Relaxed point defects in MgHgTe2 (R3m)

Each is one defect in a periodic cell, named by the atoms that it adds and removes. Nearby atoms may have rearranged, and its site needn't be the most stable one. Unless it was free, the lattice is the bulk crystal's, which may come from another functional.

One Hg vacancy (Hg15Mg16Te32), relaxed in r2SCAN:
63
Lattice="9.2484 -5.3396 -7.478 0 10.6791 -7.478 18.4968 10.6791 -7.478" pbc="T T T"
Hg 25.422 14.677 -18.729
Te 16.432 9.487 -17.848
Te 20.562 9.487 -17.848
Te 18.497 13.064 -17.848
Te 23.106 13.34 -17.775
Mg 16.189 9.347 -15.055
Mg 20.804 9.347 -15.055
Mg 18.497 13.344 -15.055
Te 13.882 8.015 -14.132
Te 18.497 8.009 -14.133
Te 23.112 8.015 -14.132
Te 16.185 12.014 -14.133
Te 20.809 12.014 -14.133
Te 18.497 16.008 -14.132
Hg 11.572 3.998 -11.251
Hg 9.248 8.022 -11.251
Hg 13.872 8.009 -11.28
Hg 18.497 7.992 -11.29
Hg 23.121 8.009 -11.28
Hg 16.17 12.023 -11.29
Hg 20.824 12.023 -11.29
Hg 18.497 16.019 -11.28
Hg 16.32 3.922 -11.192
Hg 20.673 3.922 -11.192
Hg 11.557 12.173 -11.192
Hg 13.733 15.943 -11.192
Te 9.248 2.667 -10.279
Te 13.888 2.661 -10.297
Te 6.934 6.676 -10.279
Te 11.563 6.676 -10.279
Te 16.188 6.651 -10.3
Te 20.806 6.651 -10.3
Te 9.248 10.697 -10.297
Te 13.854 10.694 -10.3
Te 18.497 10.679 -10.312
Te 16.163 14.693 -10.3
Mg 6.936 -1.313 -7.472
Mg 11.56 -1.313 -7.472
Mg 4.645 2.682 -7.476
Mg 13.852 2.682 -7.476
Mg 2.331 6.664 -7.472
Mg 16.166 6.664 -7.472
Mg 4.643 10.668 -7.472
Mg 9.248 10.656 -7.476
Mg 13.854 10.668 -7.472
Mg 18.497 10.679 -7.489
Mg 9.248 2.749 -7.423
Mg 7.005 6.635 -7.423
Mg 11.491 6.635 -7.423
Te 9.248 -2.671 -6.634
Te 6.945 1.342 -6.602
Te 11.552 1.342 -6.602
Te 4.635 5.343 -6.602
Te 13.862 5.343 -6.602
Te 2.311 9.345 -6.634
Te 6.938 9.333 -6.602
Te 11.559 9.333 -6.602
Te 16.185 9.345 -6.634
Te 9.248 5.34 -6.494
Hg 6.94 1.494 -3.714
Hg 4.764 5.263 -3.714
Te 4.643 0.015 -2.822
Te 2.334 4.014 -2.822
